Relaxed point defects in Hf2AuN (P63/mmc)

Each is one defect in a periodic cell, named by the atoms that it adds and removes. Nearby atoms may have rearranged, and its site needn't be the most stable one. Unless it was free, the lattice is the bulk crystal's, which may come from another functional.

One interstitial Cl atom (Au18ClHf36N18), relaxed in r2SCAN with the lattice free:
73
Lattice="4.9172 8.5157 0.0078 4.9166 -8.5153 0.0001 -0.0111 -0.008 -13.8603" pbc="T T T"
N 6.496 -5.643 -13.841
N 9.769 0.021 -13.841
N 8.121 2.875 -13.842
Hf 6.51 -1.856 -12.651
Hf 4.866 0.992 -12.652
Hf 3.22 3.82 -12.723
Hf 6.462 3.785 -12.661
Hf 4.811 6.645 -12.66
Hf 3.184 -1.878 -12.632
Hf 8.093 0.957 -12.583
Hf 4.862 -4.607 -12.508
Hf 1.659 0.94 -12.509
Au 2.837 -3.959 -10.387
Au 7.033 -3.786 -10.367
Au 4.935 -2.357 -10.365
Au 1.206 -1.131 -10.386
Au 8.069 -0.913 -10.376
Au 3.649 -0.123 -10.365
Au 6.458 1.87 -10.376
Au 3.449 2.408 -10.367
Au 4.915 4.798 -10.362
Cl 4.932 -6.541 -9.811
Hf 4.874 -4.573 -8.178
Hf 1.693 0.936 -8.179
Hf 3.189 -1.873 -8.109
Hf 6.539 -1.849 -8.092
Hf 4.884 1.016 -8.091
Hf 8.109 0.967 -8.126
Hf 6.473 3.807 -8.066
Hf 4.833 6.646 -8.067
Hf 3.247 3.837 -8.007
N 6.493 -5.643 -6.91
N 4.864 -2.781 -6.855
N 3.24 0.032 -6.855
N 6.513 0.046 -6.876
N 9.79 0.057 -6.911
N 8.161 2.878 -6.91
N 8.137 -2.781 -6.794
N 4.876 2.866 -6.793
N 6.479 5.704 -6.836
Hf 4.88 -6.573 -5.72
Hf 3.235 -3.75 -5.658
Hf 1.586 -0.895 -5.658
Hf 4.856 -0.911 -5.673
Hf 6.478 -3.745 -5.618
Hf 8.141 -0.883 -5.605
Hf 3.212 1.912 -5.617
Hf 6.522 1.92 -5.605
Hf 4.867 4.773 -5.564
Au 4.837 -4.754 -3.427
Au 3.232 -1.848 -3.435
Au 6.459 -1.828 -3.435
Au 4.864 0.935 -3.435
Au 1.517 0.994 -3.427
Au 8.227 1.036 -3.424
Au 3.17 3.794 -3.436
Au 6.566 3.831 -3.435
Au 4.9 6.714 -3.435
Hf 8.131 -0.887 -1.266
Hf 3.204 1.906 -1.251
Hf 6.514 1.914 -1.267
Hf 4.862 4.77 -1.312
Hf 3.232 -3.754 -1.215
Hf 6.469 -3.749 -1.25
Hf 1.581 -0.895 -1.215
Hf 4.847 -0.916 -1.184
Hf 4.873 -6.577 -1.116
N 8.135 -2.791 -0.073
N 4.866 2.869 -0.074
N 4.857 -2.836 -0.004
N 3.188 0.053 -0.005
N 6.538 0.06 0.006
N 6.469 5.698 -0.025
